Relaxed structures from a DFT study of the (411) twin boundary in rutile TiO2

They can include metastable forms and reference structures, such as a clean host or a free molecule. Learned potentials proposed many of the starting structures, and made any amorphous part.

One form of the boundary (124 O and 62 Ti atoms), relaxed in r2SCAN:
186
Lattice="5.4632 0 0 -0.9217 10.9493 0 -0.659 5.3654 33.1838" pbc="T T T"
O 2.636 7.655 0.101
Ti 4.65 1.166 0.423
O 4.642 3.078 0.436
Ti 4.224 6.582 0.605
O 3.773 10.134 0.62
O 0.322 5.556 0.999
O 1.058 9.872 1.111
Ti 2.997 3.417 1.48
O 3.057 5.319 1.51
O 3.089 1.426 1.583
Ti 2.687 8.847 1.661
O 0.357 1.176 2.086
O 4.2 7.813 2.096
Ti 1.04 11.168 2.536
O 1.464 3.666 2.594
O 1.467 7.587 2.619
Ti 1.385 5.661 2.662
O 4.161 3.385 3.184
O 2.619 10.096 3.171
Ti 0.26 2.418 3.53
O -0.114 5.92 3.716
O -0.058 9.851 3.686
Ti -0.049 8.031 3.814
O 1.984 1.384 4.059
O 2.601 5.645 4.255
Ti 4.145 4.675 4.666
O 5.076 0.997 4.803
O 3.737 8.22 4.826
Ti 3.513 10.175 4.884
O 0.433 3.646 5.014
O 1.026 7.909 5.368
Ti 0.478 11.548 5.668
Ti 2.612 7 5.827
O 3.303 3.412 5.926
O 2.01 10.38 5.957
O 4.204 5.907 6.167
O -0.507 10.072 6.377
Ti 1.521 3.728 6.526
O 1.479 5.664 6.767
O 1.462 1.836 6.902
Ti 0.902 9.078 7.23
O 2.588 8.073 7.45
O -0.129 3.889 7.531
Ti -0.158 5.861 7.738
Ti 3.9 2.802 7.78
O -0.193 7.738 7.903
O 3.048 11.966 8.105
O 2.512 3.811 8.339
O 3.688 5.977 8.794
O 1.012 9.866 8.898
Ti 3.55 7.879 9.199
O 0.572 5.296 9.464
O 3.762 9.771 9.61
O 4.524 2.757 9.765
Ti 2.387 5.096 9.877
Ti 3.424 11.712 9.869
O 2.258 7.221 10.262
Ti 0.067 9.782 10.442
O 1.698 3.262 10.561
O -0.389 7.838 10.581
O -0.365 11.609 10.717
Ti -0.143 4.021 10.854
O 3.739 4.962 11.285
O 2.225 11.73 11.275
O 1.214 5.405 11.81
Ti 0.963 7.353 11.796
O 1.242 9.271 11.849
Ti 1.682 2.016 11.864
O 0.006 2.877 12.364
O 3.873 9.564 12.484
O 2.764 3.098 12.953
Ti 2.728 5.214 13.046
O 2.709 7.061 12.986
Ti 2.351 10.534 12.973
O -0.035 7.255 13.419
O 0.714 11.59 13.388
Ti 3.887 8.363 13.863
O 3.445 11.857 13.896
Ti 4.313 2.848 14.02
O 4.329 4.8 14.033
O 2.306 9.373 14.444
O 1.577 5.015 14.545
Ti -0.352 11.549 14.909
O -0.409 9.582 14.954
O 0.459 2.523 15.098
Ti -0.007 6.077 15.085
O 3.914 7.111 15.513
O 3.189 2.774 15.602
O 1.177 7.344 15.978
Ti 1.559 3.817 16.115
Ti 1.077 9.269 16.103
O 1.123 11.232 16.127
O 0.037 4.874 16.548
O 3.845 11.44 16.636
O 2.76 5.083 17.056
Ti 2.806 7.046 17.081
Ti 2.324 12.497 17.069
O 2.705 8.97 17.206
O 0.694 13.541 17.582
O -0.031 9.204 17.671
Ti 3.89 10.238 18.098
O 3.424 13.791 18.086
O 4.291 6.732 18.229
Ti 4.234 4.766 18.275
O 2.306 11.299 18.638
O 1.577 6.942 18.74
O -0.447 11.514 19.151
Ti -0.431 13.467 19.164
O 0.438 4.458 19.288
Ti -0.004 7.951 19.321
O 3.169 4.725 19.795
O 3.917 9.06 19.764
Ti 1.154 11.101 20.138
Ti 1.531 5.781 20.211
O 1.174 9.254 20.198
O 1.118 13.216 20.231
O 0.01 6.751 20.699
O 3.876 13.438 20.82
O 2.641 7.044 21.335
Ti 2.201 14.299 21.32
Ti 2.919 8.962 21.388
O 2.668 10.91 21.374
O 1.657 4.584 21.909
O 0.144 11.352 21.898
Ti 4.025 12.293 22.33
O 4.247 4.705 22.466
O 4.271 8.477 22.602
O 2.185 13.053 22.623
Ti 3.816 6.533 22.742
O 1.625 9.094 22.922
Ti 0.459 4.602 23.315
Ti 1.496 11.219 23.307
O -0.641 13.558 23.418
O 0.12 6.543 23.573
O 3.31 11.019 23.72
Ti 0.332 8.435 23.985
O 2.871 6.448 24.285
O 0.194 10.338 24.39
O 1.37 12.504 24.844
O 0.834 4.349 25.079
O 4.075 8.577 25.281
Ti 4.04 10.454 25.445
Ti -0.017 13.513 25.404
O 1.295 8.242 25.734
O 4.012 12.425 25.652
Ti 2.98 7.237 25.954
O 2.42 14.479 26.282
O 2.404 10.651 26.417
Ti 2.362 12.586 26.657
O 4.39 6.243 26.807
O -0.322 10.407 27.017
O 1.873 5.935 27.227
O 0.579 12.903 27.258
Ti 1.27 9.315 27.357
Ti 3.404 4.766 27.516
O 2.857 8.405 27.816
O 3.449 12.668 28.169
Ti 0.37 6.139 28.3
O 0.145 8.095 28.358
O -1.194 15.317 28.381
Ti -0.262 11.64 28.517
O 1.282 10.67 28.929
O 1.898 14.931 29.124
Ti 3.932 8.284 29.369
O 3.941 6.464 29.498
O 3.997 10.395 29.468
Ti 3.622 13.897 29.654
O 1.264 6.218 30.013
O -0.278 12.93 29.999
Ti 2.498 10.654 30.522
Ti 2.843 5.147 30.648
O 2.416 8.728 30.565
O 2.419 12.648 30.59
O -0.317 8.502 31.088
O 3.526 15.138 31.098
Ti 1.196 7.467 31.522
O 0.793 14.889 31.601
O 0.826 10.996 31.673
Ti 0.885 12.898 31.704
O 2.825 6.442 32.073
O 3.561 10.759 32.185
O 0.11 6.18 32.564
Ti -0.342 9.733 32.578
O -0.759 13.237 32.747
Ti -0.768 15.148 32.76
O 1.246 8.66 33.083

One form of the boundary (124 O and 62 Ti atoms), relaxed in r2SCAN:
186
Lattice="5.4632 0 0 -0.9217 10.9493 0 0.3466 -5.3617 33.115" pbc="T T T"
O 2.65 7.656 0.069
O 4.631 3.073 0.441
Ti 4.692 1.161 0.481
Ti 4.25 6.61 0.564
O 3.787 10.132 0.612
O 0.314 5.553 1.004
O 1.053 9.895 1.085
Ti 2.95 3.344 1.489
O 3.044 5.324 1.505
O 3.084 1.43 1.628
Ti 2.686 8.868 1.694
O 0.348 1.204 2.115
O 4.208 7.805 2.077
Ti 1.97 0.126 2.554
O 1.47 3.683 2.619
Ti 1.505 5.602 2.594
O 1.476 7.578 2.576
O 2.555 10.07 3.121
O 4.169 3.43 3.203
Ti 0.164 2.348 3.62
O -0.154 9.849 3.616
O -0.093 5.958 3.717
Ti -0.015 7.968 3.738
O 1.887 1.349 4.141
O 2.632 5.671 4.245
Ti 4.268 4.763 4.629
O 4.642 1.119 4.718
O 3.8 8.203 4.801
Ti 4.813 -0.795 4.962
O 0.445 3.673 5.023
O 1.071 8.002 5.309
Ti 2.838 1.287 5.682
Ti 2.604 7.021 5.751
O 3.351 3.253 5.933
O 3.14 -0.542 5.982
O 4.206 5.892 6.178
O 0.474 -0.825 6.358
Ti 1.525 3.692 6.57
O 1.497 5.739 6.703
O 1.509 1.861 6.792
Ti 0.981 9.276 7.123
O 2.628 8.127 7.411
O -0.055 3.992 7.554
Ti -0.073 6.026 7.682
O -0.135 7.858 7.857
O 3.951 1.185 8.011
Ti 3.99 3.003 7.975
O 2.518 3.979 8.315
O 2.008 -0.953 8.845
O 3.75 6.091 8.779
Ti 3.572 7.977 9.065
O 0.609 5.432 9.439
O 4.741 -1.062 9.526
Ti 4.365 0.805 9.805
O 4.557 2.854 9.799
Ti 2.418 5.27 9.86
O 2.305 7.336 10.222
Ti 1.054 -1.056 10.37
O 1.733 3.382 10.526
O -0.33 7.974 10.543
O 0.567 0.767 10.667
Ti -0.08 4.182 10.88
O 3.178 0.868 11.202
O 3.785 5.087 11.269
Ti 1.003 7.489 11.732
O 2.21 -1.558 11.806
Ti 1.722 2.128 11.811
O 1.253 5.519 11.779
O 0.068 3.002 12.347
O 4.832 -1.274 12.448
Ti 3.312 -0.313 12.947
O 2.815 3.198 12.906
Ti 2.781 5.337 13.025
O 2.759 7.172 12.959
O 1.678 0.753 13.344
O 0.013 7.368 13.384
Ti 3.941 8.475 13.819
O 4.41 1.02 13.853
Ti 4.339 2.949 13.992
O 4.369 4.91 14.004
O 3.269 -1.465 14.408
O 1.617 5.122 14.511
O 0.558 -1.254 14.917
Ti 0.621 0.711 14.87
Ti 0.042 6.197 15.043
O 0.499 2.631 15.07
O 3.96 7.222 15.481
O 3.228 2.884 15.565
O 1.222 7.456 15.942
Ti 2.037 -1.565 16.076
O 2.087 0.395 16.09
Ti 1.583 3.926 16.081
O 0.08 4.989 16.515
O 4.808 0.599 16.6
Ti 3.305 1.662 17.034
O 2.801 5.193 17.025
Ti 2.851 7.152 17.039
O 3.666 -1.868 17.173
O 1.66 2.703 17.55
O 0.928 -1.635 17.634
O 4.389 2.956 18.045
Ti 4.846 -0.61 18.072
Ti 4.267 4.877 18.245
O 4.331 6.841 18.198
O 3.271 0.466 18.603
O 1.619 7.052 18.707
O 0.519 0.677 19.111
Ti 0.549 2.638 19.123
Ti 0.947 -2.887 19.296
O 0.478 4.568 19.262
O 4.875 -1.78 19.731
O 3.21 4.834 19.771
Ti 2.107 0.251 20.09
O 2.129 -1.584 20.156
O 2.074 2.389 20.209
Ti 1.577 5.9 20.168
O 0.056 6.862 20.667
O 4.82 2.585 20.768
O 3.635 0.068 21.336
Ti 3.166 3.46 21.304
O 2.678 7.146 21.308
Ti 3.885 -1.901 21.382
O 1.103 0.501 21.846
O 1.71 4.72 21.913
Ti 4.968 1.406 22.235
O 4.321 4.821 22.448
O 5.218 -2.386 22.572
O 3.155 2.205 22.589
Ti 3.835 6.643 22.745
O 2.583 -1.749 22.893
Ti 2.47 0.318 23.255
O 0.331 2.734 23.316
Ti 0.523 4.783 23.31
O 0.147 6.65 23.589
O 4.279 0.155 23.676
Ti 1.316 -2.389 24.05
O 1.139 -0.504 24.336
O 2.88 6.541 24.27
O 2.37 1.609 24.8
Ti 0.898 2.585 25.14
O 0.937 4.402 25.104
O 5.023 -2.27 25.258
Ti 4.961 -0.438 25.433
O 4.944 1.596 25.561
O 2.261 -2.539 25.704
Ti 3.907 -3.688 25.992
O 3.38 3.727 26.323
O 3.392 -0.151 26.412
Ti 3.363 1.896 26.545
O 4.414 6.413 26.757
O 0.682 -0.304 26.937
O 1.748 6.13 27.133
O 1.537 2.335 27.182
Ti 2.284 -1.433 27.364
Ti 2.05 4.3 27.433
O 3.817 -2.414 27.806
O 4.443 1.914 28.092
Ti 0.075 6.383 28.153
O 1.089 -2.615 28.314
O 0.246 4.468 28.397
Ti 0.62 0.824 28.486
O 2.256 -0.084 28.87
O 3.001 4.238 28.974
Ti 4.903 -2.38 29.377
O 4.981 -0.37 29.398
O 5.042 -4.262 29.499
Ti 4.724 3.239 29.494
O 0.719 2.158 29.912
O 2.334 -4.483 29.994
O 3.412 -1.991 30.539
Ti 3.383 -0.014 30.521
O 3.418 1.904 30.496
Ti 2.918 5.461 30.561
O 0.68 -2.217 31.038
O 4.54 4.383 31
Ti 2.202 -3.28 31.421
O 1.804 4.158 31.487
O 1.844 0.263 31.61
Ti 1.939 2.243 31.626
O 3.835 -4.307 32.03
O 4.574 0.035 32.111
O 1.101 -4.544 32.503
Ti 0.638 -1.023 32.551
Ti 0.196 4.427 32.634
O 0.257 2.514 32.674
O 2.238 -2.069 33.046

One form of the boundary (120 O and 60 Ti atoms), relaxed in r2SCAN:
180
Lattice="5.4632 0 0 -0.9217 10.9493 0 1.6064 -2.8667 32.2773" pbc="T T T"
Ti 2.732 0 0
Ti 2.271 5.475 0
O 1.834 8.995 0.024
O 3.834 4.433 0.52
O 4.553 8.772 0.512
Ti 1.183 2.275 1.018
O 1.105 4.207 1.016
Ti 0.573 7.631 0.992
O 1.168 0.315 1.117
O 2.215 6.665 1.513
O 3.903 0.081 1.607
O 4.964 6.426 2.022
Ti 4.534 10.013 2.039
O 5.036 2.57 2.203
Ti 5.086 4.521 2.232
O 0.672 8.944 2.474
O 2.279 2.349 2.725
O 3.426 8.647 3.008
Ti 3.988 1.339 3.214
O 3.4 4.772 3.243
Ti 3.254 6.665 3.163
O 5.457 0.237 3.597
O 0.691 4.56 3.806
Ti 1.847 9.021 3.967
O 2.726 0.044 4.089
Ti 2.272 3.453 4.185
O 1.797 7.079 4.223
O 3.826 2.515 4.733
O 4.461 6.654 4.754
O 0.242 9.322 5.068
Ti 1.251 0.424 5.21
O 1.113 2.293 5.284
Ti 0.515 5.699 5.525
O 2.966 9.075 5.625
Ti 4.66 8.159 5.885
O 2.178 4.778 6.082
O 4.959 0.601 6.245
Ti 5.002 2.478 6.607
O 4.875 4.484 6.569
O 0.486 6.99 6.706
O 2.141 0.086 6.806
Ti 2.935 10.25 7.106
O 4.478 8.995 7.524
O 3.426 2.715 7.619
Ti 3.227 4.696 7.557
O 0.698 2.378 8.019
O 1.78 8.973 8.019
O 3.148 6.392 8.57
Ti 0.201 9.973 8.62
O 4.839 -0.046 8.791
Ti 2.096 2.323 9.143
O 2.375 4.18 9.283
O 2.263 0.372 9.367
Ti 2.043 7.789 9.408
O 4.92 4.488 9.913
O 0.319 8.694 9.923
O 3.062 8.901 10.347
Ti 3.917 0.2 10.423
O 3.878 2.004 10.414
Ti 3.39 5.399 10.482
O 1.788 6.491 10.842
O 1.135 2.227 10.881
Ti 5.065 3.299 11.26
O 4.543 6.768 11.367
O 5.475 -0.285 11.468
Ti 4.56 8.719 11.58
O 3.414 4.263 11.923
O 2.723 -0.091 11.999
O 0.708 4.499 12.413
Ti 0.671 6.418 12.418
Ti 1.178 1.023 12.472
O 0.663 8.367 12.601
O 5.065 2.014 12.952
O 3.39 8.641 13.065
O 2.323 2.254 13.428
Ti 1.81 9.714 13.544
Ti 2.238 4.201 13.582
O 2.233 6.15 13.595
O 1.169 -0.202 13.992
O 4.955 6.354 14.086
O 3.904 0.004 14.493
Ti 3.967 1.985 14.483
O 3.841 3.887 14.643
Ti 3.378 7.372 14.607
O 1.109 4.113 15.123
O 1.851 8.48 15.082
O 4.587 8.697 15.542
Ti 5.437 -0.345 15.619
Ti 5.009 5.216 15.619
O 5.436 1.644 15.689
O 3.447 6.221 16.111
O 2.701 1.861 16.166
O 0.712 6.439 16.588
O 1.561 -0.614 16.735
Ti 1.139 2.867 16.658
Ti 0.711 8.428 16.659
O 4.297 -0.398 17.196
O 5.039 3.97 17.154
O 2.307 4.196 17.635
Ti 2.77 0.711 17.67
Ti 2.181 6.098 17.794
O 2.244 8.079 17.785
O 1.193 1.728 18.192
O 4.979 8.285 18.285
Ti 4.337 -1.631 18.733
O 3.914 1.933 18.682
Ti 3.909 3.882 18.695
O 3.825 5.829 18.849
O 2.758 -0.558 19.212
O 1.083 6.068 19.325
O 5.485 -0.284 19.676
Ti 4.97 7.059 19.805
Ti 5.477 1.665 19.86
O 5.44 3.584 19.864
O 3.425 8.174 20.278
O 2.734 3.82 20.355
Ti 1.588 -0.636 20.697
O 0.673 8.368 20.81
O 1.604 1.314 20.91
Ti 1.082 4.784 21.017
O 4.359 1.591 21.435
O 5.013 5.856 21.397
Ti 2.758 2.683 21.795
O 3.086 -0.818 21.93
O 2.27 6.079 21.863
Ti 2.231 7.882 21.855
O 5.829 -0.611 22.354
O 1.228 3.595 22.364
Ti 4.105 0.293 22.869
O 3.885 7.711 22.91
O 3.773 3.903 22.994
Ti 4.052 5.759 23.135
O 1.309 8.129 23.486
Ti 5.947 -1.89 23.658
O 3 1.69 23.708
O 4.368 -0.89 24.258
O 5.45 5.704 24.258
Ti 2.921 3.387 24.72
O 2.721 5.367 24.659
O 1.67 -0.912 24.753
Ti 3.213 -2.167 25.172
O 4.007 7.997 25.472
O 5.661 1.092 25.571
O 1.273 3.599 25.708
Ti 1.146 5.605 25.67
O 1.188 7.482 26.032
O 3.97 3.304 26.195
Ti 1.488 -0.077 26.392
O 3.182 -0.993 26.652
Ti 5.633 2.384 26.752
O 5.035 5.79 26.994
Ti 4.897 7.659 27.067
O 5.906 -1.239 27.209
O 1.687 1.429 27.523
O 2.322 5.568 27.545
O 4.351 1.003 28.055
Ti 3.876 4.629 28.092
O 3.422 8.038 28.189
Ti 4.301 -0.938 28.311
O 5.457 3.522 28.472
O 0.691 7.846 28.68
O 2.748 3.31 29.034
Ti 2.894 1.417 29.114
Ti 2.16 6.743 29.063
O 2.722 -0.564 29.269
O 3.869 5.734 29.552
O 5.476 -0.862 29.803
Ti 1.062 3.561 30.045
O 1.112 5.512 30.074
Ti 1.614 -1.931 30.239
O 1.184 1.656 30.255
O 2.245 8.001 30.671
O 3.933 1.418 30.764
O 4.98 7.768 31.16
Ti 5.575 0.452 31.285
O 5.043 3.876 31.262
Ti 4.965 5.807 31.259
O 1.595 -0.689 31.765
O 2.314 3.649 31.757
O 4.314 -0.912 32.254
